Relaxed point defects in ZrGeO4 (I41/a)

Each is one defect in a periodic cell, named by the atoms that it adds and removes. Nearby atoms may have rearranged, and its site needn't be the most stable one. Unless it was free, the lattice is the bulk crystal's, which may come from another functional.

One O vacancy (Ge18O71Zr18), relaxed in r2SCAN:
107
Lattice="0 0 -10.5942 7.3088 -7.3088 -5.2971 -14.6176 0 10.5942" pbc="T T T"
O 4.049 -4.791 -12.784
Ge 4.857 -6.104 -11.926
Zr 2.444 -3.658 -11.917
O 3.582 -6.943 -11.052
O 1.296 -5.247 -11.063
O 3.57 -4.506 -10.137
O 1.299 -2.81 -10.134
Zr 2.412 -6.124 -9.287
Ge 0.003 -3.655 -9.272
O -0.8 -7.242 -8.41
O 4.041 -7.231 -8.409
O 0.847 -4.948 -8.408
O -0.836 -2.355 -8.403
O -3.261 -7.243 -7.483
O 1.624 -7.223 -7.478
O 6.477 -7.237 -7.478
O -1.586 -4.954 -7.484
O 3.289 -4.947 -7.488
O -3.278 -2.356 -7.491
O 1.6 -2.354 -7.481
O -1.585 -0.073 -7.489
Zr -4.858 -6.107 -6.63
Zr -0.004 -6.111 -6.639
Zr 4.871 -6.091 -6.623
Ge 2.435 -3.663 -6.622
Ge -2.425 -3.648 -6.638
Zr -4.899 -1.204 -6.607
Zr 0.011 -1.218 -6.619
O -3.714 -4.497 -5.755
O 1.138 -4.503 -5.758
O -1.133 -2.819 -5.756
O -5.986 -2.847 -5.743
O -6.004 -0.376 -4.854
O 1.16 -6.96 -4.848
O -3.728 -6.933 -4.84
O 6.014 -6.928 -4.825
O -5.992 -5.26 -4.835
O -1.124 -5.268 -4.832
O 3.745 -5.258 -4.845
O -3.724 -2.064 -4.847
O 1.14 -2.055 -4.834
O -1.124 -0.394 -4.829
Ge -7.302 -6.087 -3.973
Ge -2.417 -6.116 -3.976
Ge 2.442 -6.09 -3.983
Zr -4.811 -3.689 -4.018
Zr 0.001 -3.662 -3.973
Ge -2.434 -1.219 -3.972
Ge -7.152 -1.412 -3.78
O -3.269 -4.808 -3.125
O 1.604 -4.792 -3.117
O -8.097 -4.744 -3.117
O -1.62 -2.529 -3.102
O -0.843 -4.794 -2.186
O -5.716 -4.734 -2.198
O -8.888 -2.546 -2.156
O -4.118 -2.523 -2.236
O 0.836 -2.524 -2.188
Ge -4.873 -6.072 -1.345
Ge -0.006 -6.097 -1.314
Zr -7.356 -3.718 -1.262
Zr -2.444 -3.659 -1.323
Ge -9.736 -1.23 -1.32
Ge -4.872 -1.218 -1.302
Ge 0.004 -1.228 -1.314
O -6.173 -6.91 -0.472
O -1.331 -6.906 -0.478
O -3.587 -5.233 -0.472
O -11.037 -2.063 -0.453
O -6.22 -2.071 -0.531
O -1.305 -2.059 -0.458
O -13.313 -0.382 -0.459
O -3.559 -0.396 -0.46
O -8.459 -5.282 -0.442
O -8.452 -0.389 -0.444
O -3.598 -2.806 0.441
O -6.177 -4.501 0.48
O -1.301 -4.487 0.46
O -8.457 -2.84 0.486
Zr -7.303 -6.11 1.343
Zr -2.374 -6.14 1.333
Ge -9.766 -3.674 1.349
Ge -4.858 -3.677 1.337
Zr -12.171 -1.22 1.333
Zr -7.312 -1.23 1.325
Zr -2.437 -1.221 1.332
O -5.701 -7.236 2.191
O -8.899 -4.964 2.198
O -4.011 -4.968 2.194
O -10.582 -2.36 2.204
O -5.709 -2.361 2.175
O -13.767 -0.068 2.194
O -8.902 -0.103 2.192
O -4.029 -0.073 2.195
O -6.456 -4.96 3.116
O -8.132 -2.36 3.126
O -11.336 -0.072 3.109
O -6.478 -0.076 3.1
Ge -7.3 -3.663 3.981
Zr -9.723 -1.227 4.008
O -8.594 -4.507 4.839
O -10.893 -2.816 4.848
O -8.6 -2.058 5.792
O -10.881 -0.378 5.76
Zr -9.73 -3.626 6.602
Ge -12.171 -1.224 6.62
O -11.331 -2.512 7.497
